Relaxed crystal structures

Ta11O2 (P1), relaxed in r2SCAN:
{"group": "P1", "cell": {"a": 7.454, "b": 7.456, "c": 8.122, "alpha": 103.32, "beta": 96.37, "gamma": 104.42}, "sites": [["Ta", "1a", 0, 0, 0], ["Ta", "1a", 0.0102, 0.6906, 0.4306], ["Ta", "1a", 0.0634, 0.3783, 0.9027], ["Ta", "1a", 0.1325, 0.0422, 0.3565], ["Ta", "1a", 0.1794, 0.7255, 0.8094], ["Ta", "1a", 0.2206, 0.4056, 0.2717], ["Ta", "1a", 0.2714, 0.0871, 0.7253], ["Ta", "1a", 0.3056, 0.7669, 0.1774], ["Ta", "1a", 0.382, 0.4449, 0.6489], ["Ta", "1a", 0.4277, 0.1137, 0.0898], ["Ta", "1a", 0.4437, 0.8193, 0.5393], ["Ta", "1a", 0.4899, 0.4946, 0.9978], ["Ta", "1a", 0.5231, 0.2009, 0.4351], ["Ta", "1a", 0.5913, 0.855, 0.9011], ["Ta", "1a", 0.6058, 0.5629, 0.3479], ["Ta", "1a", 0.6734, 0.2181, 0.8084], ["Ta", "1a", 0.7222, 0.9117, 0.2676], ["Ta", "1a", 0.772, 0.5832, 0.7219], ["Ta", "1a", 0.8136, 0.2788, 0.1783], ["Ta", "1a", 0.8761, 0.9366, 0.6488], ["Ta", "1a", 0.8936, 0.6396, 0.0814], ["Ta", "1a", 0.9781, 0.2948, 0.5575], ["O", "1a", 0.191, 0.5616, 0.537], ["O", "1a", 0.2452, 0.248, 0.0006], ["O", "1a", 0.7016, 0.0712, 0.5404], ["O", "1a", 0.7966, 0.4261, 0.4479]]}

Ta2Ge (Pnma), relaxed in r2SCAN:
{"group": "Pnma", "cell": {"a": 6.804, "b": 3.522, "c": 8.443}, "sites": [["Ta", "4c", 0.0444, 0.25, 0.169], ["Ta", "4c", 0.1393, 0.25, 0.563], ["Ge", "4c", 0.2493, 0.25, 0.8584]]}

Ta2Si (Pnma), relaxed in r2SCAN:
{"group": "Pnma", "cell": {"a": 6.729, "b": 3.488, "c": 8.297}, "sites": [["Ta", "4c", 0.039, 0.25, 0.1689], ["Ta", "4c", 0.1404, 0.25, 0.5628], ["Si", "4c", 0.2529, 0.25, 0.8582]]}

Ta7V6 (R-3m), relaxed in r2SCAN:
{"group": "R-3m", "cell": {"a": 5.056, "c": 28.184}, "sites": [["Ta", "3a", 0, 0, 0], ["Ta", "6c", 0, 0, 0.1674], ["Ta", "6c", 0, 0, 0.352], ["Ta", "6c", 0, 0, 0.4548], ["V", "18h", 0.1637, 0.8363, 0.7429]]}

TaO (Pm-3m), relaxed in PBEsol:
{"group": "Pm-3m", "cell": {"a": 4.191}, "sites": [["Ta", "3c", 0, 0.5, 0.5], ["O", "3d", 0.5, 0, 0]]}

Ta8Os (I4/mmm), relaxed in r2SCAN:
{"group": "I4/mmm", "cell": {"a": 9.856, "c": 3.24}, "sites": [["Ta", "8h", 0.3369, 0.3369, 0], ["Ta", "8i", 0.3339, 0, 0], ["Os", "2a", 0, 0, 0]]}

Ta8Os (R-3), relaxed in r2SCAN:
{"group": "R-3", "cell": {"a": 8.02, "c": 8.466}, "sites": [["Os", "3a", 0, 0, 0], ["Ta", "6c", 0, 0, 0.3295], ["Ta", "18f", 0.3257, -0.0034, 0.109]]}

TiGe (Pnma), no spin, relaxed in r2SCAN:
{"group": "Pnma", "cell": {"a": 6.689, "b": 3.732, "c": 5.108}, "sites": [["Ti", "4c", 0.1772, 0.25, 0.1341], ["Ge", "4c", 0.0503, 0.25, 0.6594]]}

TiGe (P213), no spin, relaxed in r2SCAN:
{"group": "P2_13", "cell": {"a": 5.068}, "sites": [["Ti", "4a", 0.108, 0.108, 0.108], ["Ge", "4a", 0.4077, 0.4077, 0.4077]]}

TaGe2 (P6222), no spin, relaxed in r2SCAN:
{"group": "P6_222", "cell": {"a": 4.97, "c": 6.744}, "sites": [["Ta", "3d", 0.5, 0, 0.5], ["Ge", "6j", 0.1636, 0.3272, 0.5]]}

TaGe (P213), relaxed in PBEsol:
{"group": "P2_13", "cell": {"a": 5.083}, "sites": [["Ta", "4a", 0.1102, 0.1102, 0.1102], ["Ge", "4a", 0.403, 0.403, 0.403]]}
